Relaxed surfaces of SrGaAsO (Cmcm)

Miller indices refer to the conventional cell with roughly a = 4.0 Å, b = 12.3 Å, c = 5.8 Å. A slab's termination, or an adsorbate's site, needn't be the most stable one. Unless it was free, the lattice is the bulk crystal's, which may come from another functional.

A (010) slab (4 As, 4 Ga, 4 O and 4 Sr atoms), relaxed in r2SCAN+rVV10 with the first 6 atoms held:
16
Lattice="4.0046 0 0 0 5.909 0 0 0 26.9228" pbc="T T F"
Ga 2.002 1.477 11.487
Sr 0 4.432 11.602
As 0 1.477 12.768
As 2.002 4.432 14.155
Sr 2.002 1.477 15.321
Ga 0 4.432 15.436
As 0 4.432 7.597
Ga 2.002 4.432 8.916
Sr 0 1.477 8.978
O 2.002 0.039 10.203
O 2.002 2.916 10.203
O 0 2.993 16.72
O 0 5.87 16.72
Sr 2.002 4.432 17.944
Ga 0 1.477 18.007
As 2.002 1.477 19.326

A (010) slab (6 As, 6 Ga, 6 O and 6 Sr atoms), relaxed in r2SCAN+rVV10 with the first 10 atoms held:
24
Lattice="4.0046 0 0 0 5.909 0 0 0 33.3779" pbc="T T F"
As 0 1.477 12.768
As 2.002 4.432 14.155
Sr 2.002 1.477 15.321
Ga 0 4.432 15.436
O 0 0 16.689
O 0 2.954 16.689
Ga 0 1.477 17.942
Sr 2.002 4.432 18.057
As 2.002 1.477 19.223
As 0 4.432 20.61
As 0 4.432 7.593
Ga 2.002 4.432 8.91
Sr 0 1.477 8.986
O 2.002 0.039 10.203
O 2.002 2.916 10.203
Ga 2.002 1.477 11.502
Sr 0 4.432 11.556
Sr 0 1.477 21.822
Ga 2.002 4.432 21.876
O 2.002 2.993 23.175
O 2.002 5.87 23.175
Sr 0 4.432 24.392
Ga 2.002 1.477 24.468
As 0 1.477 25.785
